Relaxed structures: Fm-3m Th(100) on Fm-3m ThN(100)

1 cell of Th(100) on 1 of ThN(100), with [01-1] along [011]; the film is strained by +2.8% and +2.8% in the plane and −2.2% along its normal. The learned potential PET-MAD placed the film on the substrate, for up to three pairs of terminations. DFT then relaxed up to 6 Å on each side of the interface, with the rest of the substrate held and the rest of the film rigid, and the same atoms of each slab alone.

The interface (N5Th10), relaxed in r2SCAN+rVV10:
15
Lattice="3.649 0 0 0 3.649 0 0 0 35.84" pbc="T T F"
Th 0.003 3.646 7.139
N 1.83 1.828 7.208
N 0.003 0.001 9.517
Th 1.827 1.822 9.659
Th 0 0 12.162
N 1.825 1.825 12.162
Th 1.825 1.825 14.706
N 0 0 14.762
N 1.825 1.824 17.224
Th 0.001 3.648 17.3
Th 1.825 1.823 19.761
Th 0.001 3.647 22.24
Th 1.826 1.822 24.652
Th 0 3.649 26.871
Th 1.827 1.826 29.084

The strained slab of Fm-3m Th(100) alone (Th5), relaxed in r2SCAN+rVV10:
5
Lattice="3.649 0 0 0 3.649 0 0 0 22.4" pbc="T T F"
Th 1.831 1.81 6.551
Th 0.007 3.635 8.837
Th 1.832 1.81 11.209
Th 0.005 3.636 13.427
Th 1.833 1.814 15.64
